Relaxed structures: R-3c GaF3(0001) on F-43m CdTe(111)B

4 cells of GaF3(0001) on 4 of CdTe(111)B, with [11-20] along [10-1]; the film is strained by −4.4% and −4.4% in the plane and +3.3% along its normal. The learned potential PET-MAD placed the film on the substrate, for up to three pairs of terminations. DFT then relaxed up to 6 Å on each side of the interface, with the rest of the substrate held and the rest of the film rigid, and the same atoms of each slab alone.

The interface (24 Cd, 108 F, 36 Ga and 24 Te atoms), relaxed in r2SCAN+rVV10:
192
Lattice="9.2304 0 0 4.6152 7.9938 0 0 0 56" pbc="T T F"
Te 2.317 1.34 6.622
Te 6.928 1.641 6.596
Cd 11.536 4.221 6.574
Te 4.873 5.19 6.591
Te 8.969 5.186 6.587
Cd 9.428 7.893 6.573
Cd 13.668 7.9 6.573
Cd 6.924 1.347 9.42
Cd 4.63 5.322 9.416
Cd 9.219 5.322 9.414
Cd 2.31 1.333 9.466
Te 4.615 2.665 10.388
Te 9.23 2.665 10.388
Te 6.923 6.662 10.388
Te 11.538 6.662 10.388
Cd 4.615 2.665 13.215
Cd 9.23 2.665 13.215
Cd 6.923 6.662 13.215
Cd 11.538 6.662 13.215
Te 0 0 14.157
Te 4.615 0 14.157
Te 2.308 3.997 14.157
Te 6.923 3.997 14.157
Cd 0 0 16.983
Cd 4.615 0 16.983
Cd 2.308 3.997 16.983
Cd 6.923 3.997 16.983
Te 2.308 1.332 17.925
Te 6.923 1.332 17.925
Te 4.615 5.329 17.925
Te 9.23 5.329 17.925
Cd 2.308 1.332 20.751
Cd 6.923 1.332 20.751
Cd 4.615 5.329 20.751
Cd 9.23 5.329 20.751
Te 9.247 2.652 21.644
Te 4.588 2.659 21.665
Te 6.94 6.685 21.684
Te 11.526 6.66 21.755
Cd 9.461 2.68 24.472
Cd 4.277 2.918 24.465
Cd 7.194 6.669 24.528
Cd 11.566 6.373 24.586
Te 6.922 3.935 24.901
Te 4.742 7.869 25.244
Te 4.77 0.193 25.468
Te 11.434 3.971 25.923
F 7.904 1.682 27.297
Cd 7.093 3.74 27.568
Ga 9 0.21 27.759
Ga 4.439 0.406 28.012
F 3.505 2.169 28.4
F 9.153 3.653 28.588
F 5.224 6.74 28.669
F 12.135 7.71 28.706
F 7.438 7.892 28.706
F 5.323 3.985 28.818
F 7.503 5.431 28.805
F 9.799 6.838 28.751
F 9.937 1.316 28.909
F 5.683 1.424 28.923
F 11.867 5.063 28.856
Ga 11.346 6.435 29.847
Ga 4.517 2.74 29.872
Ga 6.685 6.601 29.897
Ga 9.238 2.666 30.047
F 8.231 1.36 30.89
F 3.681 1.367 30.95
F 12.858 6.518 31.03
F 10.722 7.869 31.013
F 6.04 7.979 31.024
F 5.968 2.601 31.097
F 10.714 2.626 31.09
F 3.726 3.927 31.064
F 8.34 3.912 31.106
F 5.936 5.345 31.065
F 10.487 5.274 31.051
F 8.207 6.581 31.069
Ga 6.747 1.242 32.118
Ga 2.228 1.253 32.167
Ga 4.429 5.282 32.175
Ga 9.024 5.307 32.192
F 7.594 0.017 33.264
F 5.25 1.2 33.272
F 9.905 1.204 33.261
F 2.872 2.589 33.312
F 7.449 2.585 33.276
F 5.244 4.01 33.306
F 9.867 4.005 33.301
F 7.546 5.23 33.32
F 12.16 5.22 33.301
F 5.159 6.607 33.293
F 9.79 6.602 33.309
F 7.57 7.966 33.295
Ga 6.766 3.935 34.418
Ga 11.381 3.935 34.418
Ga 9.074 7.932 34.418
Ga 13.689 7.932 34.418
F 3.761 1.268 35.554
F 8.376 1.268 35.554
F 5.965 2.665 35.555
F 10.58 2.665 35.555
F 3.653 3.876 35.555
F 8.268 3.876 35.555
F 6.068 5.265 35.554
F 10.683 5.265 35.554
F 8.272 6.662 35.555
F 12.887 6.662 35.555
F 5.96 7.873 35.555
F 10.576 7.873 35.555
Ga 4.46 2.601 36.688
Ga 9.075 2.601 36.688
Ga 6.767 6.598 36.688
Ga 11.382 6.598 36.688
F 5.272 1.329 37.815
F 9.888 1.329 37.815
F 2.954 2.539 37.822
F 7.569 2.539 37.822
F 5.16 3.939 37.819
F 9.775 3.939 37.819
F 7.58 5.326 37.815
F 12.195 5.326 37.815
F 5.261 6.535 37.822
F 9.877 6.535 37.822
F 7.467 7.936 37.819
F 12.082 7.936 37.819
Ga 2.151 1.27 38.959
Ga 6.766 1.27 38.959
Ga 4.459 5.267 38.959
Ga 9.074 5.267 38.959
F 1.349 0.001 40.095
F 5.965 0.001 40.095
F 3.653 1.211 40.095
F 8.268 1.211 40.095
F 6.068 2.6 40.095
F 10.683 2.6 40.095
F 3.657 3.998 40.095
F 8.272 3.998 40.095
F 5.96 5.208 40.095
F 10.576 5.208 40.095
F 8.376 6.597 40.095
F 12.991 6.597 40.095
Ga 6.767 3.933 41.228
Ga 11.382 3.933 41.228
Ga 9.075 7.93 41.228
Ga 13.69 7.93 41.228
F 5.281 6.638 42.337
F 9.896 6.638 42.337
F 5.137 1.29 42.371
F 9.753 1.29 42.371
F 2.93 2.656 42.367
F 7.545 2.656 42.367
F 5.261 3.879 42.383
F 9.877 3.879 42.383
F 7.485 5.26 42.362
F 12.1 5.26 42.362
F 7.594 7.865 42.373
F 12.209 7.865 42.373
Ga 4.419 2.613 43.505
Ga 9.034 2.613 43.505
Ga 6.793 6.591 43.48
Ga 11.408 6.591 43.48
F 5.992 7.955 44.49
F 10.608 7.955 44.49
F 3.588 1.331 44.632
F 8.203 1.331 44.632
F 3.719 3.959 44.615
F 8.334 3.959 44.615
F 8.305 6.481 44.639
F 12.921 6.481 44.639
F 5.923 2.574 44.653
F 10.538 2.574 44.653
F 6.052 5.359 44.7
F 10.668 5.359 44.7
Ga 2.037 1.233 45.717
Ga 6.652 1.233 45.717
Ga 4.544 5.236 45.776
Ga 9.159 5.236 45.776
F 7.149 7.586 46.653
F 11.764 7.586 46.653
F 5.154 1.161 46.805
F 9.769 1.161 46.805
F 4.983 4.014 46.931
F 9.598 4.014 46.931
F 4.708 6.584 47.083
F 9.324 6.584 47.083
F 2.903 1.887 47.217
F 7.518 1.887 47.217
Ga 3.889 0.227 47.726
Ga 8.504 0.227 47.726
F 3.922 0.142 49.438
F 8.537 0.142 49.438

The strained slab of R-3c GaF3(0001) alone (108 F and 36 Ga atoms), relaxed in r2SCAN+rVV10:
144
Lattice="9.2304 0 0 4.6152 7.9938 0 0 0 38.4" pbc="T T F"
F 8.585 7.752 7.63
F 13.193 7.775 7.63
Ga 8.554 7.631 9.332
Ga 13.154 7.642 9.332
F 7.555 5.99 9.826
F 12.176 5.991 9.824
F 4.795 1.239 9.993
F 9.386 1.253 9.99
F 4.759 3.841 10.068
F 9.479 3.855 10.084
F 5.197 6.682 10.209
F 9.81 6.655 10.219
F 2.576 0.3 10.379
F 7.173 0.298 10.384
Ga 4.526 2.607 11.263
Ga 9.161 2.622 11.26
Ga 11.294 6.645 11.315
Ga 6.677 6.656 11.314
F 1.451 2.51 12.311
F 6.064 2.507 12.293
F 3.7 1.363 12.417
F 8.319 1.379 12.409
F 8.346 3.902 12.443
F 5.944 5.299 12.363
F 10.575 5.295 12.38
F 8.232 6.544 12.398
F 12.847 6.551 12.399
F 3.741 3.893 12.46
F 5.996 7.915 12.543
F 10.616 7.906 12.546
Ga 2.178 1.287 13.55
Ga 6.794 1.287 13.542
Ga 4.443 5.262 13.519
Ga 9.062 5.256 13.518
F 5.277 3.997 14.65
F 9.896 3.989 14.643
F 2.978 0.006 14.661
F 7.586 0.012 14.665
F 5.281 1.234 14.677
F 9.897 1.238 14.682
F 2.878 2.611 14.672
F 7.484 2.617 14.66
F 7.57 5.222 14.666
F 12.185 5.223 14.668
F 5.15 6.587 14.66
F 9.763 6.58 14.668
Ga 6.778 3.941 15.789
Ga 11.393 3.941 15.789
Ga 9.085 7.938 15.789
Ga 13.7 7.938 15.789
F 3.772 1.274 16.926
F 8.387 1.274 16.926
F 5.976 2.672 16.926
F 10.591 2.672 16.926
F 3.664 3.882 16.926
F 8.28 3.882 16.926
F 6.08 5.271 16.926
F 10.695 5.271 16.926
F 8.284 6.668 16.926
F 12.899 6.668 16.926
F 5.972 7.879 16.926
F 10.587 7.879 16.926
Ga 4.471 2.607 18.059
Ga 9.086 2.607 18.059
Ga 6.779 6.604 18.059
Ga 11.394 6.604 18.059
F 5.284 1.335 19.186
F 9.899 1.335 19.186
F 2.965 2.545 19.194
F 7.58 2.545 19.194
F 5.171 3.945 19.19
F 9.786 3.945 19.19
F 7.591 5.332 19.186
F 12.207 5.332 19.186
F 5.273 6.542 19.194
F 9.888 6.542 19.194
F 7.479 7.942 19.19
F 12.094 7.942 19.19
Ga 2.163 1.277 20.329
Ga 6.778 1.277 20.329
Ga 4.47 5.274 20.329
Ga 9.085 5.274 20.329
F 1.361 0.007 21.466
F 5.976 0.007 21.466
F 3.664 1.218 21.466
F 8.28 1.218 21.466
F 6.08 2.607 21.466
F 10.695 2.607 21.466
F 3.669 4.004 21.466
F 8.284 4.004 21.466
F 5.972 5.215 21.466
F 10.587 5.215 21.466
F 8.387 6.604 21.466
F 13.002 6.604 21.466
Ga 6.779 3.94 22.599
Ga 11.394 3.94 22.599
Ga 9.086 7.937 22.599
Ga 13.702 7.937 22.599
F 5.149 1.296 23.742
F 9.764 1.296 23.742
F 2.942 2.662 23.738
F 7.557 2.662 23.738
F 7.496 5.266 23.733
F 12.111 5.266 23.733
F 5.293 6.644 23.709
F 9.908 6.644 23.709
F 7.605 7.872 23.744
F 12.221 7.872 23.744
F 5.273 3.885 23.754
F 9.888 3.885 23.754
Ga 4.43 2.619 24.876
Ga 9.046 2.619 24.876
Ga 6.805 6.597 24.851
Ga 11.42 6.597 24.851
F 6.004 7.961 25.861
F 10.619 7.961 25.861
F 3.599 1.338 26.003
F 8.215 1.338 26.003
F 5.934 2.58 26.024
F 10.55 2.58 26.024
F 3.73 3.966 25.986
F 8.345 3.966 25.986
F 8.317 6.487 26.01
F 12.932 6.487 26.01
F 6.064 5.365 26.07
F 10.679 5.365 26.07
Ga 2.049 1.239 27.088
Ga 6.664 1.239 27.088
Ga 4.555 5.242 27.147
Ga 9.17 5.242 27.147
F 7.16 7.592 28.024
F 11.776 7.592 28.024
F 5.165 1.167 28.177
F 9.78 1.167 28.177
F 4.995 4.021 28.302
F 9.61 4.021 28.302
F 4.72 6.59 28.454
F 9.335 6.59 28.454
F 2.915 1.893 28.588
F 7.53 1.893 28.588
Ga 3.901 0.234 29.097
Ga 8.516 0.234 29.097
F 3.933 0.148 30.809
F 8.548 0.148 30.809

The interface (24 Cd, 108 F, 36 Ga and 24 Te atoms), relaxed in r2SCAN+rVV10:
192
Lattice="9.2304 0 0 4.6152 7.9938 0 0 0 57.6" pbc="T T F"
Cd 11.536 4.221 7.24
Cd 9.428 7.893 7.239
Cd 13.668 7.9 7.239
Te 2.317 1.34 7.288
Te 6.928 1.641 7.262
Te 4.873 5.19 7.258
Te 8.969 5.186 7.253
Cd 2.31 1.333 10.132
Cd 6.924 1.347 10.086
Cd 4.63 5.322 10.082
Cd 9.219 5.322 10.08
Te 4.615 2.665 11.054
Te 9.23 2.665 11.054
Te 6.923 6.662 11.054
Te 11.538 6.662 11.054
Cd 4.615 2.665 13.881
Cd 9.23 2.665 13.881
Cd 6.923 6.662 13.881
Cd 11.538 6.662 13.881
Te 0 0 14.823
Te 4.615 0 14.823
Te 2.308 3.997 14.823
Te 6.923 3.997 14.823
Cd 0 0 17.649
Cd 4.615 0 17.649
Cd 2.308 3.997 17.649
Cd 6.923 3.997 17.649
Te 2.308 1.332 18.591
Te 6.923 1.332 18.591
Te 4.615 5.329 18.591
Te 9.23 5.329 18.591
Cd 2.308 1.332 21.417
Cd 6.923 1.332 21.417
Cd 4.615 5.329 21.417
Cd 9.23 5.329 21.417
Te 6.94 6.666 22.267
Te 11.529 6.662 22.347
Te 4.612 2.655 22.353
Te 9.253 2.673 22.437
Cd 7.253 6.762 25.043
Cd 4.703 2.542 25.184
Cd 11.511 6.762 25.18
Cd 9.62 2.789 25.289
Te 0.149 0.002 25.925
Te 7.077 3.996 25.943
Te 2.605 4.155 26.341
Te 4.703 0.015 26.45
Cd 5.157 5.533 27.252
F 1.495 1.564 28.592
F 6.515 2.021 28.633
F 12.966 6.736 28.948
F 9.278 4.665 28.965
F 6.766 6.045 29.063
F 4.582 4.193 29.229
Ga 8.174 5.503 30.021
Ga 6.006 1.7 30.227
Ga 3.805 5.497 30.195
Ga 1.351 1.593 30.282
F 5.169 0.297 31.074
F 2.759 4.268 31.149
F 0.548 0.23 31.202
F 2.928 1.523 31.218
F 7.557 1.47 31.226
F 7.409 4.207 31.185
F 7.631 6.927 31.229
F 9.827 2.923 31.267
F 9.687 5.556 31.34
F 5.233 2.887 31.38
F 5.209 5.577 31.43
F 12.183 6.811 31.379
Ga 3.714 0.199 32.379
Ga 8.286 0.171 32.419
Ga 10.568 4.315 32.386
Ga 6.027 4.252 32.456
F 2.184 0.17 33.495
F 6.774 0.199 33.532
F 4.383 1.548 33.507
F 9.005 1.549 33.494
F 6.809 2.934 33.535
F 2.195 2.999 33.477
F 11.328 5.575 33.548
F 9.123 6.952 33.53
F 4.501 4.176 33.551
F 9.102 4.173 33.555
F 6.763 5.569 33.555
F 4.504 6.951 33.577
Ga 3.682 2.895 34.652
Ga 8.321 2.882 34.667
Ga 6.019 6.899 34.673
Ga 10.624 6.895 34.675
F 0.693 0.228 35.794
F 5.308 0.228 35.794
F 2.897 1.625 35.794
F 7.512 1.625 35.794
F 5.2 2.836 35.795
F 9.815 2.836 35.795
F 3 4.225 35.794
F 7.615 4.225 35.794
F 5.204 5.622 35.794
F 9.82 5.622 35.794
F 7.508 6.833 35.795
F 12.123 6.833 35.795
Ga 1.392 1.561 36.927
Ga 6.007 1.561 36.927
Ga 3.699 5.558 36.927
Ga 8.314 5.558 36.927
F 2.204 0.289 38.055
F 6.82 0.289 38.055
F 4.501 1.498 38.062
F 9.116 1.498 38.062
F 2.092 2.899 38.059
F 6.707 2.899 38.059
F 4.512 4.286 38.055
F 9.127 4.286 38.055
F 6.809 5.495 38.062
F 11.424 5.495 38.062
F 4.399 6.896 38.059
F 9.015 6.896 38.059
Ga 3.698 0.23 39.198
Ga 8.313 0.23 39.198
Ga 6.006 4.227 39.198
Ga 10.621 4.227 39.198
F 0.585 0.171 40.335
F 5.2 0.171 40.335
F 3 1.56 40.334
F 7.616 1.56 40.334
F 5.204 2.957 40.334
F 9.82 2.957 40.334
F 2.893 4.168 40.335
F 7.508 4.168 40.335
F 5.308 5.557 40.334
F 9.923 5.557 40.334
F 7.512 6.954 40.334
F 12.127 6.954 40.334
Ga 3.699 2.893 41.468
Ga 8.314 2.893 41.468
Ga 6.007 6.89 41.468
Ga 10.622 6.89 41.468
F 2.092 0.234 42.599
F 6.707 0.234 42.599
F 4.512 1.621 42.595
F 9.127 1.621 42.595
F 2.193 2.831 42.602
F 6.809 2.831 42.602
F 4.399 4.231 42.599
F 9.015 4.231 42.599
F 6.82 5.618 42.595
F 11.435 5.618 42.595
F 4.501 6.827 42.602
F 9.116 6.827 42.602
Ga 1.406 1.541 43.736
Ga 6.022 1.541 43.736
Ga 3.683 5.581 43.731
Ga 8.299 5.581 43.731
F 5.23 2.868 44.827
F 9.845 2.868 44.827
F 2.928 4.204 44.788
F 7.543 4.204 44.788
F 5.211 5.494 44.799
F 9.826 5.494 44.799
F 0.617 0.328 44.949
F 5.232 0.328 44.949
F 2.867 1.488 44.946
F 7.482 1.488 44.946
F 7.709 6.967 44.89
F 12.325 6.967 44.89
Ga 5.994 4.175 45.862
Ga 10.609 4.175 45.862
Ga 3.767 0.289 46.137
Ga 8.382 0.289 46.137
F 6.814 5.633 46.705
F 11.429 5.633 46.705
F 2.124 2.994 47.112
F 6.739 2.994 47.112
F 4.288 1.733 47.188
F 8.903 1.733 47.188
F 4.607 4.378 47.16
F 9.222 4.378 47.16
F 4.683 6.992 47.193
F 9.298 6.992 47.193
F 2.398 0.058 47.467
F 7.013 0.058 47.467
Ga 6.246 6.506 48.204
Ga 10.861 6.506 48.204
Ga 3.531 3.321 48.261
Ga 8.146 3.321 48.261
F 7.302 4.9 48.903
F 11.917 4.9 48.903
F 4.138 2.609 49.711
F 8.753 2.609 49.711
F 5.531 6.703 49.767
F 10.146 6.703 49.767

The strained slab of R-3c GaF3(0001) alone (108 F and 36 Ga atoms), relaxed in r2SCAN+rVV10:
144
Lattice="9.2304 0 0 4.6152 7.9938 0 0 0 34.56" pbc="T T F"
F 2.161 1.59 6.745
F 6.819 1.622 6.751
F 8.184 5.732 6.787
F 3.566 5.753 6.8
F 5.096 3.556 7.592
F 9.728 3.555 7.582
Ga 1.487 1.957 8.273
Ga 6.109 1.963 8.271
Ga 4.223 5.146 8.26
Ga 8.84 5.138 8.252
F 0.733 0.421 9.047
F 5.349 0.426 9.04
F 3.07 1.453 9.31
F 7.69 1.457 9.313
F 8.093 6.696 9.326
F 12.687 6.691 9.33
F 3.167 4.082 9.356
F 7.778 4.085 9.353
F 5.656 5.456 9.375
F 10.28 5.45 9.362
F 5.57 2.824 9.802
F 10.177 2.833 9.794
Ga 3.987 0.179 10.362
Ga 8.596 0.172 10.366
Ga 6.386 4.261 10.648
Ga 11.005 4.263 10.645
F 9.509 6.959 11.546
F 2.526 0.132 11.558
F 7.127 0.13 11.554
F 4.659 1.485 11.631
F 9.275 1.488 11.632
F 4.888 6.957 11.554
F 2.538 2.965 11.734
F 7.161 2.957 11.725
F 4.835 4.231 11.714
F 9.465 4.228 11.725
F 7.124 5.581 11.678
F 11.741 5.584 11.674
Ga 4.075 2.867 12.778
Ga 8.69 2.866 12.78
Ga 6.345 6.916 12.764
Ga 10.959 6.917 12.764
F 1.048 0.229 13.904
F 5.663 0.229 13.904
F 3.252 1.626 13.904
F 7.867 1.626 13.904
F 5.555 2.837 13.905
F 10.171 2.837 13.905
F 3.356 4.226 13.904
F 7.971 4.226 13.904
F 5.56 5.623 13.904
F 10.175 5.623 13.904
F 7.863 6.834 13.905
F 12.478 6.834 13.905
Ga 1.747 1.562 15.037
Ga 6.362 1.562 15.037
Ga 4.054 5.559 15.037
Ga 8.67 5.559 15.037
F 2.56 0.29 16.165
F 7.175 0.29 16.165
F 4.856 1.499 16.172
F 9.472 1.499 16.172
F 2.447 2.9 16.169
F 7.062 2.9 16.169
F 4.867 4.287 16.165
F 9.482 4.287 16.165
F 7.164 5.496 16.172
F 11.779 5.496 16.172
F 4.755 6.897 16.169
F 9.37 6.897 16.169
Ga 4.053 0.231 17.308
Ga 8.669 0.231 17.308
Ga 6.361 4.228 17.308
Ga 10.976 4.228 17.308
F 0.94 0.172 18.445
F 5.555 0.172 18.445
F 3.356 1.561 18.444
F 7.971 1.561 18.444
F 5.56 2.958 18.445
F 10.175 2.958 18.445
F 3.248 4.169 18.445
F 7.863 4.169 18.445
F 5.663 5.558 18.444
F 10.278 5.558 18.444
F 7.867 6.955 18.445
F 12.482 6.955 18.445
Ga 4.054 2.894 19.578
Ga 8.67 2.894 19.578
Ga 6.362 6.891 19.578
Ga 10.977 6.891 19.578
F 2.447 0.235 20.709
F 7.062 0.235 20.709
F 4.867 1.622 20.705
F 9.482 1.622 20.705
F 2.549 2.832 20.712
F 7.164 2.832 20.712
F 4.755 4.232 20.709
F 9.37 4.232 20.709
F 7.175 5.619 20.705
F 11.79 5.619 20.705
F 4.856 6.829 20.712
F 9.472 6.829 20.712
Ga 1.761 1.542 21.846
Ga 6.377 1.542 21.846
Ga 4.039 5.582 21.841
Ga 8.654 5.582 21.841
F 5.585 2.869 22.937
F 10.2 2.869 22.937
F 3.283 4.205 22.898
F 7.898 4.205 22.898
F 5.566 5.494 22.909
F 10.181 5.494 22.909
F 8.065 6.968 23
F 12.68 6.968 23
F 0.972 0.329 23.059
F 5.587 0.329 23.059
F 3.222 1.489 23.056
F 7.838 1.489 23.056
Ga 6.349 4.176 23.972
Ga 10.964 4.176 23.972
Ga 4.122 0.29 24.248
Ga 8.737 0.29 24.248
F 7.169 5.634 24.815
F 11.785 5.634 24.815
F 2.479 2.995 25.222
F 7.094 2.995 25.222
F 4.644 1.734 25.298
F 9.259 1.734 25.298
F 4.962 4.379 25.27
F 9.577 4.379 25.27
F 5.038 6.993 25.303
F 9.653 6.993 25.303
F 2.753 0.059 25.577
F 7.369 0.059 25.577
Ga 6.601 6.507 26.314
Ga 11.216 6.507 26.314
Ga 3.886 3.322 26.371
Ga 8.501 3.322 26.371
F 3.042 4.901 27.013
F 7.657 4.901 27.013
F 4.493 2.61 27.821
F 9.108 2.61 27.821
F 5.886 6.704 27.877
F 10.502 6.704 27.877
